Relaxed structures from a DFT study of N at the Σ5 (001) twist grain boundary in bcc Mo

They can include metastable forms and reference structures, such as a clean host or a free molecule. Learned potentials proposed many of the starting structures, and made any amorphous part.

A slab (Mo164N), relaxed in r2SCAN with the first 32 atoms held:
165
Lattice="9.9636 0 0 0 9.9636 0 0 0 38.3" pbc="T T F"
Mo 6.091 0.108 15.738
Mo 8.925 0.887 15.743
Mo 5.013 2.987 15.703
Mo 1.109 5.09 15.738
Mo 3.943 5.869 15.743
Mo 0.031 7.969 15.703
Mo 1.841 2.189 15.95
Mo 8.189 3.787 15.952
Mo 6.823 7.171 15.95
Mo 3.207 8.769 15.952
Mo 3.747 1.057 17.239
Mo 6.282 4.921 17.241
Mo 8.729 6.039 17.239
Mo 1.3 9.903 17.241
Mo 6.525 2.136 17.725
Mo 3.495 3.86 17.706
Mo 1.543 7.118 17.725
Mo 8.477 8.842 17.706
Mo 9.441 1.721 18.032
Mo 0.591 4.265 18.031
Mo 4.458 6.703 18.032
Mo 5.572 9.247 18.031
Mo 1.653 2.368 19.405
Mo 8.374 3.621 19.4
Mo 6.635 7.35 19.405
Mo 3.392 8.603 19.4
Mo 7.506 0.505 19.589
Mo 4.61 1.551 19.585
Mo 5.417 4.436 19.588
Mo 2.524 5.487 19.589
Mo 9.592 6.533 19.585
Mo 0.435 9.418 19.588
Mo 5.788 0.109 6.501
Mo 9.225 0.886 6.501
Mo 1.805 2.096 6.504
Mo 5.238 2.877 6.501
Mo 7.786 4.092 6.504
Mo 1.251 4.867 6.5
Mo 3.798 6.091 6.5
Mo 7.228 6.866 6.504
Mo 9.775 8.081 6.501
Mo 3.245 8.862 6.504
Mo 4.006 1.002 7.945
Mo 7.023 1.986 7.943
Mo 0.02 2.997 7.94
Mo 3.038 3.977 7.941
Mo 5.999 4.989 7.944
Mo 9.014 5.969 7.944
Mo 2.012 6.981 7.941
Mo 5.03 7.961 7.94
Mo 7.99 8.972 7.943
Mo 1.044 9.956 7.945
Mo 6.008 0.004 9.538
Mo 9.006 0.991 9.538
Mo 2.024 1.994 9.549
Mo 5.02 2.989 9.534
Mo 8.003 3.985 9.55
Mo 1.032 4.983 9.538
Mo 4.018 5.976 9.538
Mo 7.01 6.973 9.55
Mo 0.03 7.97 9.534
Mo 3.025 8.964 9.549
Mo 4.014 0.997 11.109
Mo 7.007 1.995 11.099
Mo 0.033 2.988 11.098
Mo 3.026 3.982 11.098
Mo 6.016 4.98 11.11
Mo 8.997 5.978 11.11
Mo 2.024 6.976 11.098
Mo 5.016 7.97 11.098
Mo 8.006 8.963 11.099
Mo 1.036 9.961 11.109
Mo 6.008 0.01 12.673
Mo 9.005 0.985 12.673
Mo 2.015 1.996 12.72
Mo 5.017 2.987 12.665
Mo 8.013 3.98 12.721
Mo 1.031 4.989 12.674
Mo 4.018 5.97 12.675
Mo 7 6.978 12.721
Mo 0.032 7.972 12.665
Mo 3.035 8.962 12.721
Mo 7.006 2.012 14.23
Mo 0.034 2.99 14.222
Mo 3.025 3.965 14.229
Mo 2.025 6.994 14.229
Mo 5.015 7.969 14.222
Mo 8.008 8.947 14.229
Mo 1.069 0.009 14.26
Mo 3.979 0.986 14.259
Mo 6.054 4.988 14.261
Mo 8.958 5.97 14.26
Mo 7.503 5.486 21.05
Mo 2.524 0.504 21.054
Mo 9.502 1.537 21.053
Mo 6.526 2.493 21.066
Mo 3.5 3.496 21.065
Mo 0.529 4.456 21.054
Mo 4.517 6.519 21.056
Mo 1.545 7.476 21.069
Mo 8.482 8.479 21.066
Mo 5.509 9.435 21.054
Mo 1.528 2.488 22.623
Mo 8.499 3.503 22.615
Mo 6.51 7.471 22.619
Mo 3.518 8.485 22.624
Mo 7.503 0.505 22.659
Mo 4.518 1.503 22.656
Mo 5.51 4.49 22.659
Mo 2.524 5.486 22.657
Mo 9.499 6.483 22.658
Mo 0.529 9.47 22.654
Mo 2.522 0.504 24.204
Mo 9.496 1.506 24.197
Mo 6.509 2.498 24.198
Mo 3.519 3.49 24.204
Mo 0.533 4.491 24.195
Mo 7.504 5.487 24.198
Mo 4.513 6.487 24.2
Mo 1.529 7.482 24.201
Mo 8.5 8.475 24.201
Mo 5.512 9.47 24.2
Mo 7.501 0.506 25.805
Mo 4.515 1.506 25.802
Mo 1.529 2.497 25.79
Mo 8.496 3.492 25.765
Mo 5.51 4.491 25.807
Mo 2.525 5.491 25.807
Mo 9.508 6.488 25.802
Mo 6.511 7.485 25.78
Mo 3.516 8.476 25.806
Mo 0.528 9.464 25.801
Mo 9.501 1.483 27.338
Mo 6.49 2.483 27.323
Mo 0.558 4.519 27.336
Mo 4.499 6.484 27.346
Mo 1.533 7.493 27.325
Mo 8.509 8.479 27.34
Mo 5.506 9.477 27.347
Mo 2.526 0.494 27.361
Mo 3.528 3.488 27.35
Mo 7.494 5.495 27.352
Mo 8.507 3.485 28.808
Mo 1.52 2.509 28.921
Mo 6.507 7.489 28.903
Mo 7.483 0.504 28.985
Mo 4.504 1.517 28.995
Mo 5.546 4.491 28.986
Mo 2.504 5.499 28.99
Mo 9.496 6.506 28.981
Mo 3.517 8.454 29.01
Mo 0.538 9.475 28.996
Mo 1.525 7.417 30.333
Mo 2.49 0.613 30.443
Mo 6.679 2.576 30.388
Mo 3.402 3.464 30.436
Mo 4.678 6.496 30.424
Mo 8.39 8.46 30.427
Mo 5.521 9.405 30.417
Mo 9.56 1.6 30.457
Mo 0.425 4.344 30.481
Mo 7.564 5.488 30.51
N 8.409 3.604 30.944
Mo 1.596 2.466 31.832
Mo 6.545 7.466 31.801

A slab (Mo164N), relaxed in r2SCAN with the first 32 atoms held:
165
Lattice="9.9636 0 0 0 9.9636 0 0 0 38.3" pbc="T T F"
Mo 6.091 0.108 15.738
Mo 8.925 0.887 15.743
Mo 5.013 2.987 15.703
Mo 1.109 5.09 15.738
Mo 3.943 5.869 15.743
Mo 0.031 7.969 15.703
Mo 1.841 2.189 15.95
Mo 8.189 3.787 15.952
Mo 6.823 7.171 15.95
Mo 3.207 8.769 15.952
Mo 3.747 1.057 17.239
Mo 6.282 4.921 17.241
Mo 8.729 6.039 17.239
Mo 1.3 9.903 17.241
Mo 6.525 2.136 17.725
Mo 3.495 3.86 17.706
Mo 1.543 7.118 17.725
Mo 8.477 8.842 17.706
Mo 9.441 1.721 18.032
Mo 0.591 4.265 18.031
Mo 4.458 6.703 18.032
Mo 5.572 9.247 18.031
Mo 1.653 2.368 19.405
Mo 8.374 3.621 19.4
Mo 6.635 7.35 19.405
Mo 3.392 8.603 19.4
Mo 7.506 0.505 19.589
Mo 4.61 1.551 19.585
Mo 5.417 4.436 19.588
Mo 2.524 5.487 19.589
Mo 9.592 6.533 19.585
Mo 0.435 9.418 19.588
N 5.016 7.97 5.906
Mo 8.833 1.072 6.519
Mo 1.959 1.821 6.522
Mo 5.009 2.993 6.546
Mo 8.075 4.146 6.524
Mo 1.185 4.913 6.522
Mo 4.022 6.169 6.488
Mo 6.821 6.968 6.495
Mo 0.036 7.973 6.545
Mo 3.211 8.972 6.494
Mo 6.015 9.77 6.488
Mo 4.026 1.013 7.911
Mo 6.995 2.007 7.908
Mo 0.033 2.988 7.888
Mo 3.031 3.971 7.908
Mo 6.002 4.963 7.911
Mo 9.014 5.988 7.911
Mo 2.006 6.98 7.906
Mo 8.026 8.959 7.907
Mo 1.016 9.951 7.912
Mo 5.016 7.97 8.08
Mo 6.031 0.021 9.548
Mo 9.001 0.999 9.535
Mo 2.018 1.992 9.547
Mo 8.011 3.984 9.547
Mo 1.029 4.978 9.537
Mo 3.999 5.956 9.549
Mo 5.014 2.989 9.559
Mo 7.027 6.955 9.561
Mo 0.033 7.97 9.558
Mo 3.004 8.984 9.561
Mo 4.014 0.999 11.099
Mo 7.005 2.003 11.087
Mo 0.033 2.988 11.081
Mo 3.024 3.974 11.086
Mo 6.016 4.977 11.1
Mo 9.004 5.978 11.099
Mo 2.021 6.976 11.088
Mo 5.016 7.97 11.117
Mo 8.009 8.964 11.088
Mo 1.026 9.962 11.099
Mo 6.009 0.009 12.674
Mo 9.002 0.985 12.67
Mo 2.015 1.997 12.717
Mo 5.015 2.989 12.672
Mo 8.015 3.98 12.717
Mo 1.028 4.991 12.67
Mo 4.021 5.967 12.675
Mo 7 6.978 12.723
Mo 0.033 7.97 12.671
Mo 3.031 8.962 12.723
Mo 7.007 2.014 14.227
Mo 0.034 2.988 14.217
Mo 3.024 3.964 14.227
Mo 2.025 6.994 14.225
Mo 5.015 7.971 14.231
Mo 8.006 8.947 14.225
Mo 1.069 0.008 14.257
Mo 3.978 0.987 14.254
Mo 6.053 4.99 14.255
Mo 8.962 5.968 14.256
Mo 2.522 0.504 21.051
Mo 9.501 1.537 21.055
Mo 6.526 2.494 21.066
Mo 3.499 3.496 21.064
Mo 0.528 4.455 21.055
Mo 7.505 5.486 21.051
Mo 4.519 6.518 21.054
Mo 1.545 7.475 21.066
Mo 8.481 8.478 21.064
Mo 5.51 9.437 21.055
Mo 1.528 2.488 22.621
Mo 8.499 3.503 22.622
Mo 6.51 7.47 22.621
Mo 3.518 8.485 22.622
Mo 7.503 0.505 22.658
Mo 4.517 1.502 22.659
Mo 5.509 4.49 22.658
Mo 2.521 5.487 22.658
Mo 9.499 6.484 22.658
Mo 0.527 9.472 22.658
Mo 2.521 0.503 24.197
Mo 9.496 1.506 24.197
Mo 6.511 2.498 24.196
Mo 3.518 3.491 24.203
Mo 0.531 4.49 24.197
Mo 7.503 5.485 24.197
Mo 4.515 6.488 24.197
Mo 1.529 7.48 24.196
Mo 8.499 8.473 24.203
Mo 5.513 9.472 24.196
Mo 7.502 0.508 25.804
Mo 4.522 1.503 25.803
Mo 1.528 2.497 25.782
Mo 8.497 3.492 25.796
Mo 5.511 4.489 25.803
Mo 2.52 5.49 25.804
Mo 9.504 6.485 25.803
Mo 6.51 7.479 25.782
Mo 3.515 8.474 25.796
Mo 0.53 9.471 25.803
Mo 2.522 0.495 27.345
Mo 9.487 1.502 27.342
Mo 6.509 2.498 27.318
Mo 3.529 3.493 27.345
Mo 0.53 4.501 27.341
Mo 7.503 5.477 27.345
Mo 4.505 6.484 27.342
Mo 1.527 7.48 27.317
Mo 8.511 8.475 27.345
Mo 5.512 9.483 27.341
Mo 1.526 2.497 28.9
Mo 6.508 7.478 28.9
Mo 7.484 0.514 28.982
Mo 4.525 1.522 28.984
Mo 8.492 3.475 28.983
Mo 5.531 4.482 28.982
Mo 2.502 5.496 28.983
Mo 9.507 6.504 28.984
Mo 3.511 8.457 28.983
Mo 0.549 9.464 28.982
Mo 6.51 2.5 30.324
Mo 1.528 7.482 30.324
Mo 2.535 0.636 30.422
Mo 9.626 1.488 30.422
Mo 3.389 3.509 30.424
Mo 0.514 4.362 30.42
Mo 7.518 5.617 30.422
Mo 4.644 6.47 30.421
Mo 8.371 8.491 30.424
Mo 5.497 9.344 30.42
Mo 1.526 2.501 31.805
Mo 6.508 7.482 31.805
